Relaxed structures from a DFT study of these cases:
- an O vacancy with added NH near the interface of amorphous HfO2 on amorphous In2O3
- an O vacancy near the interface of amorphous HfO2 on amorphous In2O3

They can include metastable forms and reference structures, such as a clean host or a free molecule. Learned potentials proposed many of the starting structures, and made any amorphous part.

A periodic cell (HHf40In52NO157, charge +1, net moment 1 μB), relaxed in HSE06:
251
Lattice="11 0 0 0 11 0 0 0 26.2338" pbc="T T T"
O 10.877 9.496 0.032
O 9.518 7.173 0.313
Hf 7.718 8.118 0.252
O 5.786 9.46 0.295
O 10.986 4.542 0.411
Hf 5.544 5.522 0.35
O 3.846 6.467 0.538
In 9.83 0.231 0.638
O 1.049 0.854 0.569
In 1.772 5.685 0.624
O 7.736 0.845 0.741
O 2.712 3.677 0.998
O 2.739 9.715 1.105
In 5.729 0.354 1.399
In 0.761 2.896 1.412
In 4.227 8.318 1.386
O 3.786 1.292 1.606
O 6.5 7.137 1.634
O 8.643 9.337 1.703
O 9.906 1.963 1.907
In 10.717 8.341 1.921
In 7.949 2.853 2.039
O 5.567 4.628 2.121
O 1.493 7.252 2.091
In 2.111 0.172 2.452
O 6.117 2.037 2.624
In 4.199 3.091 2.696
O 1.007 4.77 2.897
O 8.28 4.7 3.04
O 0.213 10.179 3.088
O 1.36 1.969 3.292
O 5.646 10.231 3.254
In 6.567 5.926 3.436
O 4.191 7.606 3.369
In 7.476 9.229 3.367
In 10.162 5.344 3.618
In 2.354 6.481 3.8
O 10.047 7.445 3.755
In 10.296 1.458 3.934
O 8.261 2.01 4.098
O 3.486 4.543 4.169
O 7.192 7.581 4.471
O 2.675 10.59 4.504
In 6.343 0.987 4.557
O 4.358 2.051 4.642
In 1.579 3.631 4.651
O 10.439 3.442 4.779
In 4.214 9.092 4.849
O 7.883 10.455 4.972
In 0.799 9.617 5.052
O 2.227 8.069 5.311
O 6.404 5.043 5.408
In 8.306 3.598 5.496
O 1.281 5.605 5.575
In 8.962 7.526 5.637
O 10.707 0.48 5.697
O 9.228 5.499 5.678
In 4.786 3.765 5.803
In 3.209 0.915 6.112
O 6.694 2.428 6.196
O 5.096 10.739 6.153
O 1.823 2.568 6.421
O 10.357 8.905 6.473
O 4.637 7.962 6.619
In 8.997 10.571 6.669
In 10.765 4.943 7
In 2.603 6.746 6.998
In 6.011 6.373 7.117
O 4.173 5.249 7.232
O 7.586 7.873 7.183
O 4.218 2.392 7.448
O 9.654 3.123 7.449
In 0.345 1.59 7.53
O 1.904 10.924 7.572
In 6.009 1.39 7.822
In 5.735 9.367 7.844
O 1.556 5.017 8.146
O 7.416 10.791 8.08
O 10.076 6.433 8.321
O 10.141 0.101 8.391
In 2.968 3.627 8.541
O 7.267 5.183 8.609
O 1.683 7.684 8.597
In 0.346 9.253 8.56
O 4.732 10.982 8.96
In 8.274 7.166 9.065
O 5.908 7.706 9.108
In 8.7 3.516 9.341
O 1.537 2.165 9.369
In 2.686 0.335 9.544
O 6.615 2.424 9.551
In 0.674 6.043 9.724
O 9.537 8.862 9.705
O 10.446 4.342 10.037
In 8.669 10.82 10.004
O 4.027 4.201 10.2
In 6.013 4.513 10.155
O 1.328 10.009 10.344
O 9.297 1.822 10.618
In 5.641 0.86 10.772
O 6.694 10.046 10.848
In 0.373 2.862 11.103
In 5.78 8.047 11.15
O 7.886 7.272 11.17
O 3.671 0.984 11.308
O 7.772 4.278 11.322
O 0.373 7.18 11.424
O 3.545 7.598 11.403
O 1.669 4.859 11.536
O 5.66 5.949 11.693
In 9.601 8.263 11.835
In 1.772 8.693 11.838
In 3.644 5.38 12.024
O 9.001 10.288 12.097
In 8.294 2.612 12.422
O 6.695 1.268 12.475
O 1.115 1.743 12.75
In 7.605 5.85 12.767
H 3.888 9.706 12.845
O 10.227 3.679 12.863
In 3.165 2.121 12.957
In 0.197 5.519 12.961
O 4.446 3.674 13.129
O 5.849 8.71 13.178
In 7.116 10.341 13.171
O 0.141 9 13.32
N 3.217 9.124 13.339
O 9.443 6.76 13.408
In 10.175 10.783 13.732
O 9.264 1.602 14.01
O 3.935 6.066 14.149
O 7.227 3.54 14.207
O 1.52 4.072 14.276
Hf 0.181 2.655 14.544
O 3.705 0.959 14.573
O 6.578 6.092 14.566
O 8.794 9.352 14.67
Hf 5.385 4.302 14.833
O 0.771 6.477 14.751
Hf 4.627 8.017 14.765
In 2.264 10.408 14.769
O 6.918 0.338 15.138
O 0.545 0.545 15.112
Hf 10.454 7.973 15.172
Hf 2.412 5.505 15.531
Hf 7.963 2.209 15.618
O 9.709 3.583 15.672
O 1.223 8.854 15.696
O 6.266 8.432 15.834
O 3.596 3.864 15.931
O 3.905 9.718 15.998
Hf 4.948 0.606 16.197
O 5.913 2.583 16.252
O 9.198 6.471 16.25
O 3.374 7.196 16.32
Hf 7.173 6.805 16.498
Hf 8.076 10.04 16.518
O 9.178 0.781 16.555
O 0.953 2.44 16.569
O 5.734 5.319 16.722
O 10.017 9.242 16.895
Hf 9.407 4.687 17.295
Hf 0.131 0.804 17.406
O 1.76 5.055 17.385
Hf 2.28 8.53 17.377
O 8.05 3.19 17.488
O 6.262 10.698 17.484
O 3.668 1.134 17.613
Hf 2.592 3.126 17.654
O 7.812 8.335 17.79
O 1.505 10.407 17.885
Hf 6.262 3.954 18.03
O 0.686 7.474 18.108
O 7.667 5.579 18.267
O 4.424 3.4 18.567
O 10.633 4.432 18.781
O 8.502 10.351 18.805
O 1.52 1.679 18.94
Hf 9.949 8.592 18.854
O 10.104 1.546 19.034
Hf 6.582 9.653 19.142
O 3.198 9.049 19.169
Hf 2.939 0.143 19.386
Hf 1.224 5.818 19.368
O 5.839 7.826 19.393
O 2.155 3.89 19.638
O 3.142 6.298 19.573
O 9.036 7.193 19.926
O 4.982 10.696 19.933
Hf 0.259 2.918 20.141
O 6.137 4.448 20.097
Hf 7.142 6.384 20.251
O 10.505 9.897 20.268
Hf 8.968 0.568 20.432
Hf 4.11 3.633 20.54
Hf 4.025 7.682 20.522
O 7.227 1.774 20.614
O 0.472 7.429 20.614
O 3.678 1.672 20.796
O 7.219 10.212 21.058
O 0.299 4.894 21.171
O 1.939 10.724 21.213
O 9.62 2.435 21.344
O 8.441 5.106 21.298
O 5.469 6.655 21.517
Hf 5.656 0.745 21.56
Hf 0.849 9.077 21.753
Hf 7.448 3.47 21.851
Hf 9.908 6.509 21.854
O 1.119 2.451 21.99
O 3.218 4.692 21.977
O 7.803 7.547 22.034
O 2.768 8.059 22.048
O 5.388 2.82 22.154
O 9.336 0.088 22.383
O 10.01 8.49 22.655
O 4.269 10.911 22.743
Hf 2.503 1.056 22.816
Hf 8.054 9.53 22.902
Hf 1.339 4.428 23.007
O 6.451 4.779 23.188
O 0.688 6.446 23.16
Hf 10.251 1.748 23.287
Hf 6.451 6.802 23.401
O 6.791 0.3 23.513
O 8.232 2.753 23.518
Hf 4.435 4.389 23.636
O 6.152 8.832 23.637
O 0.845 0.565 23.818
O 3.017 2.805 23.821
O 1.135 9.005 23.848
O 9.278 6.233 23.934
O 10.784 3.614 23.994
O 4.544 6.43 23.987
Hf 2.596 7.29 24.026
O 2.508 5.204 24.486
Hf 5.021 10.288 24.557
Hf 10.461 7.848 24.716
O 8.569 8.975 24.813
O 3.158 0.444 24.876
O 3.493 8.919 24.926
O 9.379 1.083 25.018
Hf 7.455 1.737 25.109
In 9.433 4.667 25.305
O 6.879 6.553 25.421
O 4.992 3.893 25.529
Hf 1.761 10.134 25.539
O 5.504 1.114 25.59
O 1.243 7.291 25.607
In 3.57 2.25 25.889
O 7.892 3.541 26.186

A periodic cell (HHf40In52NO157, charge +1, net moment 1 μB), relaxed in HSE06:
251
Lattice="11 0 0 0 11 0 0 0 26.2338" pbc="T T T"
O 10.882 9.492 0.028
Hf 5.511 5.535 0.338
O 9.519 7.184 0.33
Hf 7.717 8.119 0.255
O 5.792 9.47 0.292
O 10.985 4.534 0.391
O 3.82 6.482 0.548
O 1.043 0.854 0.57
In 9.835 0.228 0.651
O 7.737 0.838 0.745
In 1.754 5.69 0.65
O 2.706 3.679 0.996
O 2.749 9.713 1.11
In 5.723 0.362 1.395
In 0.752 2.893 1.4
In 4.247 8.324 1.412
O 3.779 1.297 1.602
O 6.45 7.171 1.637
O 8.624 9.333 1.717
O 9.891 1.973 1.913
In 10.692 8.344 1.929
In 7.935 2.869 2.029
O 5.553 4.64 2.108
O 1.467 7.262 2.102
In 2.099 0.174 2.448
O 6.107 2.046 2.622
In 4.187 3.099 2.687
O 0.977 4.776 2.882
O 8.271 4.742 2.965
O 0.19 10.19 3.065
O 1.341 1.976 3.288
O 5.613 10.242 3.254
In 6.556 5.927 3.429
O 4.163 7.619 3.4
In 7.437 9.233 3.37
In 10.132 5.36 3.608
In 2.328 6.501 3.81
O 10.042 7.465 3.786
In 10.273 1.5 3.94
O 8.235 2.058 4.114
O 3.471 4.544 4.159
O 7.172 7.58 4.469
O 2.632 10.604 4.508
In 6.312 1.006 4.562
O 4.339 2.048 4.645
In 1.567 3.644 4.631
O 10.429 3.471 4.806
In 4.165 9.104 4.878
In 0.741 9.625 5.028
O 7.828 10.482 4.97
O 2.181 8.096 5.322
O 6.379 5.031 5.408
In 8.261 3.598 5.546
O 9.176 5.502 5.645
O 1.267 5.623 5.557
O 10.659 0.494 5.688
In 8.927 7.529 5.665
In 4.754 3.763 5.805
In 3.162 0.926 6.117
O 6.659 2.403 6.235
O 5.028 10.724 6.195
O 1.788 2.587 6.409
O 10.304 8.939 6.471
O 4.573 7.955 6.656
In 8.931 10.598 6.667
In 10.73 4.942 6.941
In 2.568 6.773 7.004
In 5.971 6.373 7.127
O 4.128 5.251 7.217
O 7.524 7.882 7.18
O 9.602 3.143 7.448
In 0.302 1.613 7.515
O 4.17 2.397 7.46
O 1.854 10.963 7.589
In 5.949 1.402 7.883
In 5.66 9.377 7.882
O 1.5 5.038 8.122
O 7.35 10.789 8.109
O 9.97 6.427 8.257
O 10.065 0.146 8.376
In 2.938 3.673 8.537
In 0.301 9.323 8.519
O 7.215 5.196 8.621
O 1.603 7.716 8.586
O 4.675 0.008 9.051
In 8.191 7.205 9.091
O 5.901 7.739 9.149
In 8.666 3.536 9.348
O 1.482 2.217 9.354
In 2.635 0.416 9.58
O 6.574 2.423 9.604
In 0.557 6.08 9.64
O 9.501 8.873 9.689
In 8.597 10.829 10
O 10.393 4.385 10.057
O 4.012 4.266 10.167
In 6 4.519 10.198
O 1.264 10.053 10.299
O 9.28 1.833 10.62
In 5.572 0.906 10.883
O 6.621 10.062 10.95
In 0.35 2.898 11.093
O 7.835 7.335 11.217
In 5.634 8.041 11.203
O 7.787 4.288 11.319
O 3.586 1.192 11.363
O 0.354 7.144 11.386
O 3.539 7.458 11.383
O 1.649 4.734 11.585
In 1.863 8.578 11.607
O 5.694 5.936 11.756
In 9.593 8.271 11.827
In 3.622 5.421 11.979
O 9.011 10.313 12.067
In 8.296 2.628 12.432
H 3.409 10.623 12.445
O 6.708 1.285 12.536
O 0.945 1.593 12.723
In 7.601 5.854 12.789
O 10.242 3.669 12.891
In 0.173 5.515 12.915
N 2.802 9.944 12.915
In 3.016 2.307 13.093
O 4.479 3.716 13.11
O 5.593 8.856 13.243
In 7.157 10.329 13.2
O 0.112 8.992 13.267
In 10.512 10.981 13.307
O 9.443 6.746 13.392
O 9.268 1.565 13.996
O 7.268 3.678 14.211
O 1.648 3.881 14.247
O 3.937 6.061 14.177
Hf 0.143 2.631 14.598
O 6.506 6.269 14.581
O 3.647 1.152 14.695
O 0.765 6.408 14.709
O 8.735 9.263 14.679
Hf 5.377 4.358 14.815
Hf 4.826 7.93 14.876
In 2.3 10.501 14.892
O 6.936 0.347 15.139
O 0.496 0.532 15.119
Hf 10.472 8.047 15.084
Hf 2.418 5.502 15.519
Hf 7.977 2.222 15.59
O 1.302 8.804 15.621
O 9.72 3.596 15.664
O 4.047 9.712 15.779
O 3.642 3.903 15.955
O 6.341 8.438 15.98
Hf 4.997 0.634 16.161
O 5.947 2.598 16.222
O 9.265 6.454 16.251
O 3.387 7.179 16.356
Hf 7.286 6.798 16.549
Hf 8.127 10.057 16.485
O 9.162 0.828 16.572
O 0.937 2.416 16.599
O 5.811 5.333 16.721
O 10.102 9.335 16.878
Hf 9.453 4.674 17.312
Hf 0.117 0.746 17.39
O 1.75 5.031 17.37
Hf 2.226 8.456 17.391
O 8.077 3.194 17.474
O 6.289 10.694 17.48
O 3.723 1.107 17.619
Hf 2.612 3.101 17.645
O 7.937 8.33 17.815
O 1.589 10.395 17.78
Hf 6.292 3.952 18.02
O 0.656 7.441 18.116
O 7.728 5.57 18.286
O 4.452 3.392 18.552
O 10.657 4.399 18.805
Hf 9.929 8.589 18.831
O 8.525 10.359 18.808
O 1.549 1.632 18.936
O 10.132 1.516 19.039
O 3.202 9.019 19.134
Hf 6.611 9.645 19.125
Hf 2.974 0.115 19.359
Hf 1.241 5.784 19.39
O 5.882 7.802 19.365
O 2.183 3.858 19.621
O 3.154 6.291 19.563
O 9.068 7.184 19.949
O 4.998 10.634 19.947
Hf 0.292 2.875 20.137
O 6.163 4.437 20.092
O 10.537 9.869 20.247
Hf 7.169 6.375 20.271
Hf 8.986 0.555 20.437
Hf 4.144 3.603 20.53
Hf 4.051 7.677 20.505
O 7.245 1.755 20.613
O 0.518 7.388 20.636
O 3.721 1.642 20.773
O 7.242 10.193 21.053
O 0.333 4.862 21.174
O 1.969 10.696 21.204
O 9.645 2.413 21.345
O 8.469 5.086 21.304
O 5.487 6.659 21.518
Hf 5.676 0.718 21.558
Hf 0.873 9.053 21.746
Hf 7.469 3.452 21.849
Hf 9.936 6.488 21.86
O 1.147 2.42 21.985
O 3.244 4.664 21.962
O 7.819 7.527 22.043
O 2.801 8.038 22.044
O 5.411 2.8 22.152
O 9.359 0.062 22.382
O 10.03 8.471 22.654
O 4.287 10.899 22.745
Hf 2.519 1.028 22.812
Hf 8.069 9.512 22.9
Hf 1.363 4.4 23.006
O 6.468 4.767 23.179
O 0.702 6.417 23.169
Hf 10.268 1.721 23.289
Hf 6.47 6.788 23.414
O 6.807 0.283 23.507
O 8.251 2.737 23.516
Hf 4.452 4.371 23.627
O 6.165 8.816 23.641
O 0.861 0.539 23.816
O 3.032 2.786 23.813
O 1.153 8.982 23.845
O 9.287 6.221 23.943
O 10.805 3.587 23.986
O 4.569 6.41 24.008
Hf 2.611 7.271 24.028
O 2.533 5.187 24.47
Hf 5.029 10.273 24.561
Hf 10.47 7.836 24.722
O 8.574 8.96 24.813
O 3.166 0.429 24.88
O 3.503 8.906 24.925
O 9.391 1.062 25.019
Hf 7.466 1.716 25.105
In 9.435 4.633 25.281
O 6.889 6.54 25.437
O 4.99 3.89 25.53
Hf 1.771 10.114 25.539
O 5.509 1.111 25.582
O 1.251 7.277 25.608
In 3.568 2.246 25.883
O 7.9 3.515 26.169

A periodic cell (HHf40In52NO157), relaxed in HSE06:
251
Lattice="11 0 0 0 11 0 0 0 26.2338" pbc="T T T"
O 10.873 9.495 0.028
Hf 7.717 8.117 0.244
O 9.518 7.165 0.299
O 5.789 9.461 0.295
O 10.996 4.54 0.404
Hf 5.557 5.515 0.353
O 3.861 6.463 0.532
In 9.833 0.232 0.641
O 1.045 0.851 0.577
In 1.786 5.68 0.586
O 7.737 0.845 0.745
O 2.714 3.673 0.998
O 2.741 9.707 1.106
In 5.729 0.35 1.403
In 0.761 2.9 1.426
In 4.235 8.313 1.389
O 3.783 1.287 1.612
O 6.499 7.134 1.631
O 8.641 9.324 1.702
O 9.901 1.961 1.919
In 10.719 8.32 1.912
In 7.944 2.857 2.041
O 5.572 4.619 2.125
O 1.493 7.223 2.076
In 2.106 0.162 2.456
O 6.117 2.029 2.631
In 4.201 3.081 2.703
O 1.005 4.742 2.903
O 8.3 4.729 2.959
O 0.216 10.154 3.072
O 1.354 1.954 3.298
O 5.639 10.224 3.255
In 6.588 5.907 3.436
O 4.187 7.6 3.37
In 7.467 9.22 3.364
In 10.161 5.323 3.622
In 2.351 6.462 3.791
O 10.066 7.428 3.757
In 10.281 1.464 3.947
O 8.248 2.043 4.116
O 3.49 4.524 4.17
O 7.203 7.567 4.461
O 2.661 10.581 4.515
In 6.338 0.981 4.572
O 4.359 2.031 4.653
In 1.583 3.614 4.66
O 10.443 3.431 4.797
In 4.201 9.076 4.861
In 0.783 9.593 5.036
O 7.886 10.469 4.951
O 2.223 8.053 5.294
O 6.421 5.013 5.409
In 8.306 3.571 5.571
O 1.285 5.589 5.571
In 8.971 7.504 5.639
O 10.696 0.467 5.693
O 9.227 5.476 5.668
In 4.795 3.743 5.812
In 3.2 0.891 6.133
O 6.686 2.391 6.236
O 5.072 10.706 6.17
O 1.817 2.546 6.427
O 10.35 8.898 6.457
O 4.625 7.938 6.63
In 8.983 10.544 6.667
In 10.767 4.936 7.002
In 2.614 6.735 6.989
In 6.015 6.352 7.142
O 4.176 5.227 7.219
O 7.594 7.851 7.167
O 9.64 3.112 7.445
In 0.333 1.573 7.534
O 4.207 2.367 7.456
O 1.885 10.916 7.61
In 5.986 1.368 7.875
In 5.708 9.344 7.879
O 1.561 5.009 8.141
O 7.391 10.76 8.065
O 10.065 6.426 8.301
O 10.114 0.099 8.387
In 2.962 3.612 8.548
O 1.655 7.684 8.546
O 7.27 5.134 8.604
In 0.369 9.281 8.574
O 4.697 10.961 9.003
In 8.267 7.162 9.07
O 5.954 7.659 9.092
O 1.513 2.16 9.373
In 8.704 3.492 9.355
In 2.662 0.343 9.604
O 6.612 2.36 9.605
In 0.678 6.061 9.699
O 9.562 8.851 9.684
O 10.444 4.358 10.004
In 8.618 10.785 9.993
O 4.049 4.17 10.177
In 6.034 4.46 10.173
O 1.357 9.963 10.395
O 9.317 1.794 10.624
O 6.681 9.986 10.813
In 5.606 0.79 10.852
In 0.36 2.892 11.097
O 7.922 7.286 11.163
O 3.577 7.396 11.199
In 5.683 7.975 11.152
O 7.819 4.23 11.306
O 3.631 1.064 11.358
O 0.457 7.157 11.429
O 1.663 4.738 11.538
O 5.739 5.878 11.717
In 9.677 8.255 11.805
In 1.992 8.578 11.813
In 3.653 5.412 11.94
O 9.037 10.278 12.059
In 8.278 2.561 12.429
O 6.742 1.153 12.496
O 0.983 1.604 12.733
In 7.668 5.846 12.721
O 10.233 3.671 12.868
In 0.222 5.504 12.945
H 3.826 9.892 12.929
In 3.072 2.201 13.026
O 4.417 3.712 13.115
O 5.812 8.694 13.173
In 7.212 10.238 13.235
O 0.132 9.03 13.302
In 10.509 10.997 13.308
O 9.492 6.758 13.373
N 3.161 9.288 13.405
O 9.277 1.557 14.007
O 7.185 3.459 14.162
O 1.572 3.968 14.247
O 3.965 6.109 14.155
O 3.674 1.069 14.642
Hf 0.122 2.666 14.6
O 6.724 6.001 14.559
O 0.782 6.464 14.719
Hf 4.516 8.097 14.742
O 8.7 9.265 14.691
Hf 5.396 4.324 14.797
In 2.239 10.475 14.833
O 0.499 0.567 15.129
Hf 10.443 8.044 15.11
O 6.899 0.355 15.156
Hf 2.421 5.517 15.513
Hf 7.939 2.209 15.611
O 9.674 3.629 15.651
O 1.207 8.851 15.701
O 6.149 8.399 15.831
O 3.6 3.888 15.935
O 3.856 9.77 16.089
Hf 4.932 0.634 16.212
O 5.906 2.612 16.268
O 9.232 6.519 16.259
O 3.325 7.209 16.316
Hf 7.164 6.832 16.43
Hf 8.092 10.079 16.488
O 9.145 0.836 16.592
O 0.899 2.462 16.604
O 5.718 5.359 16.689
O 10.045 9.357 16.895
Hf 9.396 4.737 17.288
Hf 0.093 0.789 17.402
O 1.741 5.074 17.368
Hf 2.264 8.552 17.378
O 8.037 3.239 17.469
O 6.262 10.716 17.483
O 3.669 1.181 17.644
Hf 2.577 3.144 17.646
O 7.823 8.373 17.746
O 1.516 10.435 17.876
Hf 6.243 3.996 17.995
O 0.665 7.502 18.134
O 7.649 5.62 18.241
O 4.404 3.457 18.561
O 10.613 4.456 18.786
Hf 9.917 8.617 18.814
O 8.493 10.366 18.826
O 10.091 1.553 19.047
O 1.505 1.689 18.952
Hf 6.58 9.669 19.123
O 3.174 9.059 19.19
Hf 2.927 0.163 19.378
Hf 1.209 5.834 19.363
O 5.84 7.84 19.386
O 2.138 3.905 19.633
O 3.136 6.299 19.576
O 9.037 7.204 19.912
O 4.975 10.71 19.925
Hf 0.247 2.93 20.134
O 6.143 4.458 20.085
Hf 7.142 6.394 20.226
O 10.507 9.889 20.252
Hf 8.959 0.579 20.439
Hf 4.103 3.656 20.53
Hf 4.022 7.69 20.512
O 7.222 1.782 20.62
O 0.487 7.413 20.647
O 3.677 1.692 20.791
O 7.202 10.225 21.063
O 0.289 4.898 21.181
O 1.933 10.741 21.22
O 8.433 5.121 21.294
O 9.609 2.452 21.35
Hf 5.643 0.757 21.545
O 5.472 6.657 21.507
Hf 0.845 9.085 21.738
Hf 7.444 3.482 21.844
Hf 9.904 6.519 21.846
O 1.109 2.46 21.993
O 3.207 4.699 21.982
O 7.801 7.563 22.026
O 2.775 8.068 22.047
O 5.383 2.838 22.148
O 9.338 0.093 22.385
O 10.01 8.499 22.651
O 4.269 10.929 22.746
Hf 2.493 1.063 22.817
Hf 8.047 9.537 22.897
Hf 1.329 4.435 23.009
O 6.45 4.782 23.194
O 0.679 6.45 23.18
Hf 10.245 1.76 23.287
Hf 6.45 6.805 23.386
O 6.791 0.301 23.527
O 8.22 2.752 23.515
Hf 4.434 4.392 23.632
O 6.149 8.834 23.638
O 0.84 0.58 23.828
O 3.015 2.811 23.825
O 1.137 9.018 23.838
O 9.269 6.24 23.928
O 10.774 3.625 23.997
O 4.54 6.435 23.97
Hf 2.6 7.3 24.014
O 2.502 5.212 24.495
Hf 5.022 10.296 24.554
Hf 10.464 7.852 24.704
O 8.568 8.978 24.81
O 3.155 0.444 24.882
O 3.495 8.923 24.921
O 9.379 1.093 25.024
Hf 7.455 1.739 25.108
In 9.428 4.685 25.314
O 6.875 6.556 25.414
O 4.989 3.896 25.526
Hf 1.761 10.127 25.54
O 5.501 1.118 25.598
O 1.252 7.316 25.605
In 3.568 2.249 25.89
O 7.886 3.548 26.183

A periodic cell (Hf40In52O158), relaxed in r2SCAN:
250
Lattice="11 0 0 0 11 0 0 0 26.2338" pbc="T T T"
O 9.54 7.137 0.245
Hf 7.732 8.12 0.201
O 5.855 9.46 0.217
Hf 5.576 5.491 0.29
O 10.988 4.57 0.361
O 1.058 0.833 0.542
O 3.888 6.459 0.486
In 1.808 5.681 0.571
In 9.843 0.222 0.659
O 7.733 0.864 0.737
O 2.714 3.677 0.964
O 2.795 9.685 1.081
In 5.729 0.341 1.377
In 0.748 2.908 1.375
In 4.318 8.299 1.383
O 3.784 1.28 1.568
O 6.488 7.166 1.573
O 8.676 9.35 1.615
O 9.886 2.011 1.887
In 10.749 8.331 1.86
In 7.908 2.895 2.033
O 1.54 7.254 2.038
O 5.595 4.602 2.056
In 2.122 0.161 2.428
O 6.104 2.012 2.627
In 4.209 3.075 2.671
O 0.97 4.758 2.845
O 0.197 10.191 2.995
O 8.188 4.726 3.116
O 5.6 10.153 3.18
O 1.343 1.967 3.258
In 7.506 9.258 3.298
In 6.345 6.021 3.437
O 4.315 7.451 3.359
In 10.123 5.386 3.566
In 2.384 6.451 3.739
O 10.02 7.496 3.691
In 10.272 1.504 3.932
O 8.237 2.041 4.09
O 3.516 4.53 4.116
O 7.12 7.643 4.438
O 2.685 10.583 4.459
In 6.337 0.982 4.597
O 4.361 2.019 4.635
In 1.602 3.622 4.586
O 10.432 3.495 4.842
In 4.247 9.056 4.796
O 7.888 10.473 4.932
In 0.778 9.605 4.973
O 2.247 8.074 5.196
In 8.168 3.727 5.368
O 6.343 5.072 5.392
O 1.311 5.621 5.494
O 9.193 5.58 5.639
In 8.893 7.604 5.584
O 10.734 0.498 5.67
In 4.773 3.713 5.827
In 3.229 0.88 6.109
O 5.109 10.685 6.124
O 6.694 2.444 6.255
O 1.899 2.612 6.378
O 10.351 8.912 6.449
O 4.585 7.919 6.615
In 8.993 10.605 6.652
In 10.78 4.908 6.815
In 2.627 6.758 6.905
O 4.124 5.202 7.211
In 5.972 6.356 7.163
O 7.531 7.957 7.154
In 0.371 1.702 7.481
O 4.221 2.32 7.512
O 9.778 3.2 7.599
O 1.938 10.948 7.592
In 5.716 9.406 7.795
In 6.072 1.478 8.008
O 1.488 5.036 8.099
O 7.471 10.834 8.202
O 10.213 0.186 8.328
O 9.793 6.074 8.445
O 1.608 7.733 8.439
In 2.975 3.683 8.517
In 0.449 9.423 8.46
O 7.176 5.229 8.652
In 8.154 7.324 9.086
O 5.913 7.783 9.112
O 4.791 10.933 9.122
O 1.521 2.226 9.328
In 9.001 4.08 9.38
In 0.602 6.225 9.533
In 2.731 0.433 9.571
O 9.62 8.875 9.612
O 6.483 2.341 9.828
In 8.864 0.074 9.914
O 4.024 4.375 10.129
In 6.042 4.398 10.229
O 1.35 10.063 10.342
O 9.446 2.042 10.585
O 10.662 4.626 10.554
In 5.492 0.808 11.039
In 0.456 2.766 11.12
In 5.458 7.95 11.124
O 3.418 7.322 11.225
O 7.823 7.442 11.216
O 7.895 4.411 11.318
O 3.518 1.282 11.353
O 0.478 7.112 11.395
In 9.672 8.296 11.717
In 1.919 8.626 11.692
O 6.116 9.836 11.658
O 5.695 5.936 11.78
O 9.048 10.361 11.91
O 1.888 4.242 11.982
In 3.653 5.354 12.002
In 8.37 2.703 12.409
O 6.846 1.321 12.487
In 0.153 5.425 12.735
O 0.904 1.476 12.822
In 7.605 5.96 12.777
O 10.25 3.608 13.042
In 2.95 2.373 13.072
O 4.581 3.64 13.145
O 3.216 9.608 13.083
O 0.235 9.012 13.205
In 7.315 10.439 13.248
O 9.48 6.818 13.351
In 10.444 10.926 13.381
O 4.335 8.783 13.451
O 9.194 1.503 14.027
O 3.879 5.964 14.247
O 7.281 3.673 14.278
O 1.649 3.73 14.47
O 8.821 9.412 14.547
O 0.756 6.326 14.611
O 6.447 6.28 14.554
O 3.645 1.054 14.655
Hf 0.113 2.546 14.663
Hf 5.37 4.31 14.834
In 2.298 10.442 14.841
Hf 10.506 7.961 15.012
Hf 4.657 7.766 15.112
O 6.876 0.334 15.153
O 0.485 0.442 15.205
Hf 2.335 5.382 15.527
Hf 7.942 2.204 15.614
O 1.323 8.713 15.579
O 9.696 3.523 15.736
O 6.416 8.491 15.78
O 3.651 3.853 16.028
O 3.876 9.623 16.066
Hf 4.941 0.609 16.187
O 9.248 6.418 16.19
O 5.908 2.564 16.253
Hf 7.293 6.803 16.499
O 3.369 7.043 16.501
Hf 8.098 10.017 16.456
O 9.129 0.78 16.591
O 0.893 2.365 16.686
O 5.782 5.384 16.726
O 10.04 9.194 16.793
Hf 9.425 4.652 17.332
Hf 0.074 0.721 17.435
O 1.667 4.973 17.38
Hf 2.251 8.489 17.391
O 8.032 3.177 17.519
O 6.266 10.669 17.473
O 3.661 1.096 17.632
Hf 2.588 3.057 17.677
O 7.866 8.31 17.784
O 1.494 10.346 17.855
Hf 6.253 3.967 18.015
O 0.672 7.425 18.1
O 7.717 5.581 18.259
O 4.438 3.355 18.571
O 10.609 4.402 18.844
Hf 9.949 8.57 18.794
O 8.537 10.326 18.777
O 10.077 1.548 19.044
O 1.512 1.592 19.008
Hf 6.602 9.636 19.119
O 3.176 8.994 19.178
O 5.855 7.799 19.343
Hf 2.944 0.098 19.392
Hf 1.233 5.769 19.375
O 2.16 3.836 19.632
O 3.169 6.219 19.561
O 9.091 7.167 19.895
O 4.986 10.649 19.921
O 6.156 4.443 20.074
Hf 0.264 2.874 20.156
Hf 7.172 6.372 20.226
O 10.545 9.859 20.213
Hf 8.962 0.553 20.421
Hf 4.128 3.609 20.535
Hf 4.049 7.624 20.497
O 7.231 1.754 20.579
O 0.539 7.369 20.622
O 3.698 1.643 20.783
O 7.237 10.201 21.028
O 0.331 4.862 21.19
O 1.959 10.695 21.217
O 8.467 5.086 21.266
O 9.604 2.436 21.353
Hf 5.659 0.725 21.542
O 5.504 6.625 21.495
Hf 0.879 9.043 21.716
Hf 7.488 3.441 21.824
Hf 9.937 6.48 21.83
O 1.119 2.416 21.998
O 3.228 4.68 21.965
O 7.825 7.549 21.969
O 2.812 8.011 22.031
O 5.407 2.802 22.138
O 9.364 0.07 22.359
O 10.04 8.478 22.611
O 4.279 10.88 22.717
Hf 2.503 1.019 22.823
Hf 8.075 9.516 22.869
Hf 1.353 4.399 23.024
O 6.488 4.751 23.16
O 0.673 6.417 23.197
Hf 10.256 1.732 23.298
Hf 6.526 6.77 23.375
O 6.81 0.284 23.479
O 8.238 2.742 23.512
Hf 4.472 4.369 23.605
O 6.179 8.8 23.6
O 0.844 0.551 23.831
O 3.017 2.793 23.796
O 1.184 8.998 23.796
O 9.226 6.242 23.862
O 10.779 3.608 23.99
O 4.605 6.401 23.971
Hf 2.654 7.277 24.008
O 2.537 5.197 24.488
Hf 5.055 10.267 24.53
Hf 10.496 7.839 24.669
O 3.169 0.409 24.849
O 8.595 8.965 24.765
O 3.545 8.889 24.896
O 9.376 1.069 25.018
Hf 7.453 1.741 25.107
In 9.404 4.713 25.29
O 6.943 6.513 25.388
O 5.006 3.857 25.489
Hf 1.789 10.082 25.531
O 5.507 1.105 25.553
O 1.294 7.336 25.585
In 3.557 2.23 25.862
O 7.854 3.57 26.165
O 10.887 9.481 26.197
